Relaxed structures from a DFT study of Fe on Si's site at the perfect screw dislocation in Si (Fd-3m)

They can include metastable forms and reference structures, such as a clean host or a free molecule. Learned potentials proposed many of the starting structures, and made any amorphous part.

The defect in the perfect supercell (FeSi575, charge +1, net moment 3 μB), relaxed in r2SCAN:
576
Lattice="20.0042 -18.8602 0 20.0042 18.8602 0 0 0 15.3993" pbc="T T T"
Si 20.003 -16.504 -0.001
Si 22.227 -15.719 0
Si 22.225 -13.361 0.002
Si 17.782 -12.574 0
Si 24.448 -12.577 0.004
Si 17.781 -10.216 0.001
Si 24.444 -10.22 0.007
Si 13.336 -9.43 -0.001
Si 20.005 -9.429 0.003
Si 26.669 -9.435 0.012
Si 13.337 -7.072 0
Si 20.004 -7.072 0.003
Si 26.654 -7.08 0.016
Si 8.891 -6.288 -0.001
Si 15.559 -6.286 0.001
Si 22.228 -6.286 0.004
Si 28.878 -6.289 0.037
Si 8.891 -3.93 -0.001
Si 15.559 -3.929 0.002
Si 22.226 -3.928 0.003
Si 28.893 -3.933 -0.001
Si 11.114 -3.144 0.001
Si 17.781 -3.142 0.002
Si 24.449 -3.143 0.003
Si 4.445 -0.788 -0.001
Si 11.114 -0.787 0.002
Si 17.781 -0.784 0.002
Si 24.449 -0.785 0.001
Si 6.668 -0.003 0
Si 13.336 -0.001 0.002
Si 20.004 0.001 0.001
Si 26.672 0 -0.001
Si 6.666 2.354 0.002
Si 13.336 2.357 0.003
Si 20.004 2.358 0.001
Si 8.889 3.136 0.004
Si 15.557 3.144 0.002
Si 22.226 3.144 0
Si 8.886 5.493 0.008
Si 15.558 5.503 0.002
Si 22.227 5.501 -0.001
Si 11.109 6.271 0.01
Si 17.78 6.287 0
Si 11.105 8.626 0.021
Si 13.326 9.407 0.013
Si 13.284 11.758 0.038
Si 18.893 -15.717 1.923
Si 18.892 -13.359 1.925
Si 25.558 -13.364 1.93
Si 14.448 -12.574 1.923
Si 21.115 -12.574 1.927
Si 14.448 -10.216 1.924
Si 21.113 -10.217 1.928
Si 27.777 -10.223 1.937
Si 10.002 -9.431 1.923
Si 16.671 -9.43 1.926
Si 23.336 -9.431 1.932
Si 10.003 -7.073 1.923
Si 16.671 -7.072 1.926
Si 23.332 -7.074 1.932
Si 12.225 -6.287 1.925
Si 18.893 -6.285 1.928
Si 25.553 -6.286 1.941
Si 5.556 -3.931 1.922
Si 12.225 -3.93 1.925
Si 18.892 -3.927 1.928
Si 25.56 -3.929 1.927
Si 32.232 -3.935 1.919
Si 7.779 -3.146 1.924
Si 14.448 -3.143 1.926
Si 21.115 -3.142 1.928
Si 27.784 -3.144 1.927
Si 34.451 -3.143 1.919
Si 1.11 -0.787 1.922
Si 7.779 -0.788 1.925
Si 14.448 -0.786 1.927
Si 21.115 -0.785 1.927
Si 27.784 -0.787 1.923
Si 34.453 -0.786 1.92
Si 3.334 -0.002 1.923
Si 10.002 -0.004 1.927
Si 16.67 0.001 1.927
Si 23.338 0.001 1.926
Si 30.009 -0.014 1.913
Si 36.675 0.001 1.92
Si 30.01 2.35 1.914
Si 3.332 2.355 1.925
Si 10.001 2.353 1.929
Si 16.67 2.359 1.927
Si 23.338 2.358 1.924
Si 36.675 2.358 1.922
Si 5.555 3.139 1.927
Si 12.224 3.136 1.93
Si 18.892 3.144 1.926
Si 25.56 3.143 1.923
Si 32.23 3.141 1.92
Si 12.223 5.493 1.935
Si 18.892 5.501 1.925
Si 25.561 5.5 1.923
Si 32.23 5.5 1.921
Si 7.776 6.28 1.932
Si 14.445 6.277 1.931
Si 21.115 6.287 1.924
Si 27.784 6.285 1.921
Si 14.447 8.634 1.942
Si 21.115 8.644 1.922
Si 27.784 8.643 1.922
Si 9.995 9.422 1.94
Si 16.664 9.43 1.921
Si 23.337 9.429 1.922
Si 16.646 11.786 1.909
Si 23.337 11.787 1.92
Si 18.878 12.575 1.91
Si 25.56 12.572 1.922
Si 18.89 14.931 1.918
Si 21.115 15.716 1.92
Si 29.993 -7.083 1.953
Si 32.21 -6.291 1.953
Si 20.004 -16.503 3.848
Si 15.559 -13.358 3.848
Si 17.782 -12.573 3.85
Si 11.114 -10.216 3.847
Si 13.337 -9.43 3.849
Si 8.891 -6.288 3.848
Si 8.891 -3.931 3.849
Si 35.564 -3.928 3.842
Si 4.445 -3.145 3.847
Si 31.115 -3.143 3.841
Si 4.445 -0.788 3.848
Si 31.119 -0.786 3.842
Si 37.787 -0.785 3.845
Si 0.001 0 3.847
Si 26.672 0 3.849
Si 33.341 0.001 3.843
Si 26.673 2.357 3.847
Si 33.342 2.359 3.845
Si 22.226 3.144 3.85
Si 28.896 3.138 3.841
Si 35.564 3.145 3.846
Si 22.226 5.501 3.849
Si 28.897 5.498 3.844
Si 17.78 6.288 3.849
Si 24.449 6.286 3.848
Si 31.118 6.286 3.846
Si 17.779 8.645 3.848
Si 24.449 8.643 3.847
Si 20.002 9.43 3.846
Si 26.672 9.428 3.847
Si 19.995 11.787 3.839
Si 26.672 11.786 3.846
Si 15.553 12.576 3.841
Si 22.221 12.574 3.841
Si 22.226 14.93 3.845
Si 17.782 15.718 3.843
Si 22.227 -15.718 3.85
Si 22.225 -13.361 3.852
Si 24.448 -12.576 3.854
Si 17.781 -10.215 3.851
Si 24.446 -10.219 3.856
Si 20.004 -9.429 3.853
Si 26.668 -9.433 3.86
Si 13.337 -7.072 3.85
Si 20.003 -7.072 3.854
Si 26.665 -7.076 3.863
Si 15.56 -6.286 3.852
Si 22.224 -6.285 3.857
Si 28.884 -6.288 3.871
Si 15.559 -3.928 3.852
Si 22.227 -3.928 3.853
Si 28.894 -3.931 3.851
Si 11.114 -3.145 3.85
Si 17.781 -3.141 3.853
Si 24.449 -3.142 3.853
Si 11.114 -0.788 3.852
Si 17.781 -0.783 3.853
Si 24.45 -0.785 3.85
Si 6.668 -0.003 3.85
Si 13.336 -0.002 3.853
Si 20.004 0.001 3.852
Si 6.667 2.354 3.852
Si 13.336 2.355 3.855
Si 20.003 2.358 3.851
Si 8.889 3.139 3.854
Si 15.558 3.141 3.853
Si 8.888 5.496 3.857
Si 15.559 5.498 3.857
Si 11.111 6.281 3.858
Si 11.11 8.637 3.862
Si 13.331 9.425 3.859
Si 13.336 11.78 3.865
Si 18.894 -15.715 5.773
Si 18.893 -13.358 5.774
Si 25.56 -13.361 5.779
Si 14.448 -12.572 5.773
Si 21.116 -12.573 5.777
Si 14.448 -10.214 5.774
Si 21.115 -10.216 5.778
Si 27.781 -10.219 5.783
Si 10.002 -9.431 5.772
Si 16.671 -9.429 5.776
Si 23.337 -9.43 5.781
Si 10.002 -7.073 5.773
Si 16.672 -7.071 5.778
Si 23.336 -7.073 5.782
Si 30.004 -7.075 5.788
Si 12.225 -6.287 5.775
Si 18.895 -6.285 5.78
Si 25.557 -6.286 5.786
Si 32.222 -6.281 5.774
Si 5.557 -3.931 5.771
Si 12.225 -3.93 5.776
Si 18.893 -3.928 5.777
Si 25.561 -3.929 5.778
Si 32.231 -3.926 5.763
Si 7.78 -3.145 5.774
Si 14.448 -3.144 5.777
Si 21.116 -3.142 5.778
Si 27.783 -3.142 5.776
Si 34.453 -3.139 5.765
Si 1.113 -0.785 5.771
Si 7.779 -0.788 5.775
Si 14.448 -0.786 5.778
Si 21.116 -0.785 5.777
Si 27.784 -0.785 5.773
Si 34.454 -0.782 5.767
Si 3.336 0 5.773
Si 10.002 -0.002 5.776
Si 16.669 0.002 5.779
Si 23.339 0 5.775
Si 30.005 0.004 5.766
Si 36.676 0.003 5.769
Si 3.334 2.357 5.775
Si 10.002 2.355 5.778
Si 16.669 2.361 5.78
Si 23.338 2.358 5.774
Si 30.007 2.36 5.769
Si 36.676 2.36 5.771
Si 5.557 3.142 5.777
Si 12.224 3.141 5.779
Si 18.892 3.145 5.776
Si 25.561 3.143 5.773
Si 32.23 3.145 5.769
Si 12.224 5.498 5.782
Si 18.892 5.503 5.775
Si 25.561 5.5 5.772
Si 32.23 5.503 5.771
Si 7.778 6.284 5.78
Si 14.445 6.285 5.78
Si 21.114 6.287 5.774
Si 27.784 6.284 5.77
Si 14.448 8.642 5.783
Si 21.114 8.644 5.772
Si 27.784 8.642 5.771
Si 9.999 9.428 5.784
Si 16.668 9.432 5.774
Si 23.337 9.43 5.771
Si 16.673 11.788 5.764
Si 23.336 11.786 5.767
Si 18.894 12.576 5.767
Si 25.56 12.572 5.77
Si 18.895 14.933 5.767
Si 21.118 15.718 5.77
Si 20.006 -16.501 7.697
Si 22.229 -15.716 7.699
Si 15.56 -13.356 7.697
Si 22.227 -13.359 7.701
Si 17.783 -12.571 7.699
Si 24.45 -12.574 7.703
Si 11.114 -10.215 7.698
Si 17.783 -10.214 7.701
Si 24.45 -10.217 7.705
Si 13.337 -9.43 7.699
Si 20.006 -9.428 7.703
Si 26.672 -9.43 7.707
Si 13.336 -7.072 7.7
Si 20.008 -7.071 7.706
Si 26.674 -7.073 7.709
Si 8.89 -6.288 7.698
Si 15.559 -6.286 7.702
Si 22.233 -6.285 7.709
Si 28.895 -6.285 7.712
Si 8.891 -3.93 7.699
Si 15.559 -3.928 7.702
Si 22.228 -3.928 7.703
Si 28.897 -3.928 7.7
Si 35.569 -3.923 7.687
Si 4.448 -3.143 7.696
Si 11.114 -3.144 7.7
Si 17.782 -3.142 7.702
Si 24.451 -3.143 7.703
Si 31.116 -3.133 7.681
Si 4.447 -0.786 7.698
Si 11.114 -0.786 7.702
Si 17.782 -0.784 7.702
Si 24.45 -0.785 7.701
Si 31.119 -0.778 7.689
Si 37.79 -0.782 7.693
Si 0.004 0.003 7.696
Si 6.669 -0.001 7.7
Si 13.336 0 7.703
Si 20.004 0.001 7.701
Si 26.672 0 7.699
Si 33.342 0.006 7.69
Si 6.668 2.357 7.701
Si 13.335 2.358 7.704
Si 20.004 2.359 7.701
Si 26.672 2.358 7.698
Si 33.343 2.362 7.693
Si 8.891 3.142 7.703
Si 15.556 3.148 7.706
Si 22.227 3.144 7.699
Si 28.894 3.144 7.694
Si 35.565 3.147 7.695
Si 8.89 5.499 7.705
Si 15.556 5.509 7.708
Si 22.227 5.501 7.698
Si 28.896 5.502 7.696
Si 11.112 6.286 7.706
Si 17.78 6.289 7.701
Si 24.45 6.286 7.697
Si 31.118 6.287 7.696
Si 11.113 8.643 7.707
Si 17.78 8.646 7.699
Si 24.449 8.644 7.697
Si 13.333 9.434 7.706
Si 20.004 9.431 7.697
Si 26.672 9.428 7.696
Si 13.344 11.79 7.683
Si 20.01 11.788 7.69
Si 26.671 11.786 7.696
Si 15.563 12.58 7.688
Si 22.231 12.574 7.694
Si 22.23 14.931 7.694
Si 17.787 15.721 7.691
Si 18.896 -15.713 9.622
Si 18.895 -13.356 9.624
Si 25.562 -13.359 9.627
Si 14.449 -12.572 9.622
Si 21.118 -12.571 9.626
Si 14.448 -10.214 9.624
Si 21.117 -10.214 9.628
Si 27.785 -10.217 9.63
Si 10.002 -9.431 9.623
Si 16.671 -9.429 9.626
Si 23.342 -9.429 9.63
Si 10.001 -7.073 9.623
Si 16.671 -7.071 9.626
Si 23.348 -7.073 9.636
Si 30.016 -7.073 9.633
Si 12.224 -6.287 9.624
Si 18.894 -6.285 9.628
Si 25.576 -6.284 9.638
Si 32.231 -6.27 9.595
Si 5.557 -3.93 9.622
Si 12.225 -3.929 9.625
Si 18.893 -3.928 9.627
Si 25.563 -3.928 9.629
Si 32.236 -3.915 9.599
Si 7.78 -3.144 9.624
Si 14.447 -3.143 9.626
Si 21.116 -3.142 9.627
Si 27.786 -3.143 9.625
Si 34.458 -3.134 9.609
Si 1.115 -0.783 9.62
Si 7.78 -0.786 9.625
Si 14.447 -0.785 9.627
Si 21.116 -0.785 9.626
Si 27.785 -0.785 9.624
Si 34.457 -0.778 9.613
Si 3.337 0.001 9.623
Si 10.003 0 9.626
Si 16.669 0.001 9.627
Si 23.338 0.001 9.625
Si 30.005 0.004 9.612
Si 36.68 0.006 9.617
Si 3.336 2.359 9.624
Si 10.002 2.358 9.628
Si 16.67 2.36 9.628
Si 23.338 2.358 9.624
Si 30.007 2.362 9.619
Si 36.678 2.363 9.62
Si 5.558 3.143 9.626
Si 12.225 3.145 9.629
Si 18.892 3.145 9.626
Si 25.561 3.144 9.623
Si 32.23 3.145 9.618
Si 12.224 5.504 9.631
Si 18.893 5.502 9.625
Si 25.561 5.501 9.622
Si 32.23 5.503 9.621
Si 7.78 6.286 9.629
Si 14.442 6.299 9.636
Si 21.115 6.287 9.623
Si 27.784 6.285 9.622
Si 21.116 8.645 9.622
Si 27.784 8.643 9.622
Si 14.443 8.666 9.637
Si 10.002 9.431 9.631
Si 16.669 9.435 9.625
Si 23.338 9.43 9.622
Si 16.686 11.791 9.603
Si 23.338 11.787 9.621
Si 18.905 12.579 9.615
Si 25.561 12.572 9.622
Si 18.901 14.935 9.614
Si 21.123 15.72 9.619
Si 20.007 -16.499 11.547
Si 22.23 -15.714 11.549
Si 15.56 -13.356 11.547
Si 17.784 -12.572 11.549
Si 11.114 -10.216 11.548
Si 13.336 -9.43 11.549
Si 13.336 -7.072 11.549
Si 8.89 -6.288 11.548
Si 8.891 -3.93 11.549
Si 35.579 -3.916 11.528
Si 4.447 -3.144 11.547
Si 31.118 -3.134 11.518
Si 4.447 -0.786 11.548
Si 31.121 -0.771 11.537
Si 37.793 -0.778 11.541
Si 0.007 0.005 11.545
Si 6.67 0 11.55
Si 26.672 0 11.548
Si 33.345 0.004 11.538
Si 26.672 2.358 11.548
Si 33.343 2.364 11.543
Si 22.226 3.144 11.549
Si 28.895 3.141 11.546
Si 35.566 3.146 11.545
Si 22.227 5.501 11.549
Si 28.896 5.5 11.547
Si 24.449 6.287 11.547
Si 31.118 6.286 11.547
Si 17.782 8.646 11.549
Si 24.449 8.644 11.547
Si 20.004 9.431 11.547
Si 26.672 9.429 11.547
Si 13.358 11.846 11.508
Si 20.003 11.788 11.545
Si 26.672 11.787 11.547
Si 15.585 12.59 11.529
Si 22.227 12.574 11.546
Si 22.228 14.931 11.546
Si 17.796 15.726 11.538
Si 22.229 -13.357 11.551
Si 24.453 -12.572 11.553
Si 17.782 -10.214 11.55
Si 24.452 -10.214 11.555
Si 20.006 -9.429 11.552
Si 26.679 -9.43 11.557
Si 20.006 -7.072 11.553
Si 26.693 -7.074 11.569
Si 15.559 -6.286 11.551
Si 22.229 -6.285 11.555
Si 28.938 -6.282 11.574
Si 15.559 -3.929 11.551
Si 22.227 -3.928 11.552
Si 28.899 -3.927 11.553
Si 11.114 -3.144 11.55
Si 17.781 -3.142 11.552
Si 24.45 -3.142 11.552
Si 11.114 -0.786 11.551
Si 17.781 -0.784 11.552
Si 24.45 -0.785 11.55
Si 13.336 0 11.552
Si 20.004 0.001 11.551
Si 6.669 2.358 11.551
Si 13.336 2.358 11.553
Si 20.004 2.359 11.55
Si 8.892 3.143 11.553
Si 15.557 3.146 11.552
Si 8.892 5.502 11.554
Si 15.558 5.505 11.554
Si 11.114 6.29 11.556
Si 17.781 6.288 11.55
Si 11.113 8.653 11.557
Si 13.324 9.467 11.574
Si 32.251 -3.915 13.421
Si 18.896 -15.716 13.472
Si 18.893 -13.358 13.474
Si 25.558 -13.361 13.478
Si 14.448 -12.574 13.472
Si 21.117 -12.573 13.476
Si 14.448 -10.215 13.474
Si 21.115 -10.215 13.477
Si 27.774 -10.223 13.486
Si 10.002 -9.431 13.473
Si 16.671 -9.43 13.475
Si 23.34 -9.43 13.479
Si 10.002 -7.073 13.473
Si 16.67 -7.072 13.476
Si 23.34 -7.073 13.479
Si 29.995 -7.097 13.54
Si 12.225 -6.287 13.474
Si 18.893 -6.286 13.477
Si 25.566 -6.285 13.483
Fe 32.235 -6.298 13.467
Si 5.557 -3.93 13.472
Si 12.225 -3.929 13.475
Si 18.893 -3.928 13.477
Si 25.561 -3.928 13.477
Si 7.78 -3.145 13.474
Si 14.447 -3.143 13.476
Si 21.115 -3.142 13.477
Si 27.784 -3.143 13.475
Si 34.472 -3.14 13.456
Si 1.112 -0.785 13.471
Si 7.78 -0.787 13.475
Si 14.448 -0.785 13.476
Si 21.115 -0.785 13.476
Si 27.783 -0.786 13.473
Si 34.456 -0.775 13.463
Si 3.336 -0.001 13.473
Si 10.003 -0.001 13.476
Si 16.669 0.001 13.476
Si 23.338 0.001 13.475
Si 30.007 -0.007 13.467
Si 36.682 0.002 13.467
Si 3.334 2.357 13.474
Si 10.002 2.357 13.477
Si 16.67 2.359 13.476
Si 23.338 2.358 13.474
Si 30.008 2.356 13.47
Si 36.676 2.361 13.47
Si 5.558 3.141 13.476
Si 12.224 3.143 13.478
Si 18.892 3.144 13.475
Si 25.56 3.143 13.473
Si 32.23 3.142 13.47
Si 12.224 5.502 13.48
Si 18.892 5.502 13.475
Si 25.561 5.501 13.472
Si 32.23 5.501 13.471
Si 7.78 6.279 13.481
Si 14.444 6.291 13.477
Si 21.115 6.287 13.473
Si 27.784 6.285 13.472
Si 21.115 8.644 13.472
Si 27.784 8.643 13.472
Si 14.445 8.654 13.48
Si 10.004 9.41 13.493
Si 16.669 9.432 13.473
Si 23.338 9.43 13.472
Si 16.662 11.788 13.465
Si 23.337 11.787 13.471
Si 18.888 12.575 13.47
Si 25.561 12.573 13.472
Si 18.892 14.932 13.468
Si 21.117 15.717 13.47
Si 15.559 -13.36 15.397
Si 11.114 -10.216 15.397
Si 35.556 -3.93 15.392
Si 31.127 -3.183 15.378
Si 4.445 -3.145 15.397
Si 31.126 -0.804 15.382
Si 37.785 -0.787 15.395
Si 0 -0.001 15.396
Si 33.343 -0.007 15.392
Si 26.672 2.357 15.397
Si 33.341 2.356 15.393
Si 28.895 3.141 15.395
Si 35.564 3.142 15.396
Si 28.896 5.5 15.396
Si 24.449 6.286 15.397
Si 31.118 6.286 15.396
Si 17.78 8.644 15.398
Si 24.449 8.644 15.397
Si 20.003 9.43 15.397
Si 26.672 9.429 15.397
Si 20 11.787 15.393
Si 26.672 11.786 15.397
Si 15.518 12.575 15.369
Si 22.225 12.573 15.395
Si 22.226 14.93 15.395
Si 17.779 15.715 15.392
